Relaxed structures from a DFT study of these cases:
- bulk polar (Pca21) Hf0.5Zr0.5O2; ordered alloy, stress-free
- bulk fcc Ir; stress-free
- a shorted capacitor of polar (Pca21) Hf0.5Zr0.5O2 (001) between Ir(001) electrodes; 8 cation planes thick, ordered alloy, fcc Ir strained to fit the film, abrupt single-domain model

They can include metastable forms, forms that only their symmetry keeps from distorting, and reference structures, such as a clean host or a free molecule. Many lattices were held, and may come from another functional. Learned potentials proposed many of the starting structures, and made any amorphous part.

A periodic stack of film and electrode (8 Hf, 20 Ir, 32 O and 8 Zr atoms), relaxed in r2SCAN+rVV10 with its third lattice vector free:
68
Lattice="0.0015 5.0351 0 -5.2453 0 0 0.9851 2.0841 31.7906" pbc="T T T"
Zr -2.84 2.605 0.041
Hf -0.213 4.875 0.065
O -1.938 0.874 0.683
O -4.542 1.522 0.721
O -1.259 3.506 1.244
O -3.912 3.957 1.314
Hf -5.103 2.57 2.562
Zr -2.491 4.947 2.563
O -0.706 0.86 3.222
O -3.342 1.619 3.217
O -1.41 3.54 3.788
O -4.054 3.954 3.816
Zr -2.825 2.582 5.102
Hf -0.202 4.91 5.087
O -1.98 0.836 5.712
O -4.608 1.6 5.743
O -1.262 3.537 6.333
O -3.909 3.961 6.34
Hf 0.138 2.592 7.613
Zr -2.486 4.93 7.62
O -3.329 1.639 8.229
O -0.702 0.863 8.256
O -1.402 3.543 8.862
O -4.047 3.971 8.866
Zr -2.829 2.58 10.143
Hf -0.208 4.917 10.134
O -1.999 0.822 10.733
O -4.626 1.625 10.754
O -1.273 3.534 11.394
O -3.919 3.973 11.393
Hf 0.146 2.592 12.647
Zr -2.479 4.926 12.662
O -3.285 1.684 13.192
O -0.65 5.844 13.206
O -1.376 3.513 13.928
O -4.022 3.985 13.924
Zr -2.848 2.556 15.148
Hf -0.224 4.939 15.126
O -2.087 5.75 15.533
O -4.722 1.737 15.571
O -1.336 3.495 16.496
O -3.995 4.04 16.476
Hf 0.164 2.613 17.594
Zr -2.474 4.908 17.596
O -3.211 1.772 17.705
O -0.604 5.795 17.778
Ir -3.185 1.608 19.756
Ir -0.604 5.954 19.848
Ir -3.911 4.111 20.016
Ir -1.286 3.448 20.16
Ir 0.619 2.269 21.872
Ir -1.957 1.601 22.081
Ir -0.082 4.778 22.164
Ir -2.711 4.174 22.451
Ir 0.713 3.398 24.241
Ir -3.839 5.933 24.208
Ir -1.918 2.788 24.517
Ir -1.213 5.301 24.552
Ir -0.095 2.017 26.321
Ir 0.64 4.588 26.605
Ir -2.687 6.421 26.584
Ir -1.988 3.892 26.947
Ir -3.973 2.783 28.516
Ir -1.326 2.107 28.771
Ir -3.313 5.279 28.823
Ir -0.609 4.618 29.111
O -0.764 6.09 30.529
O -3.362 5.672 30.746
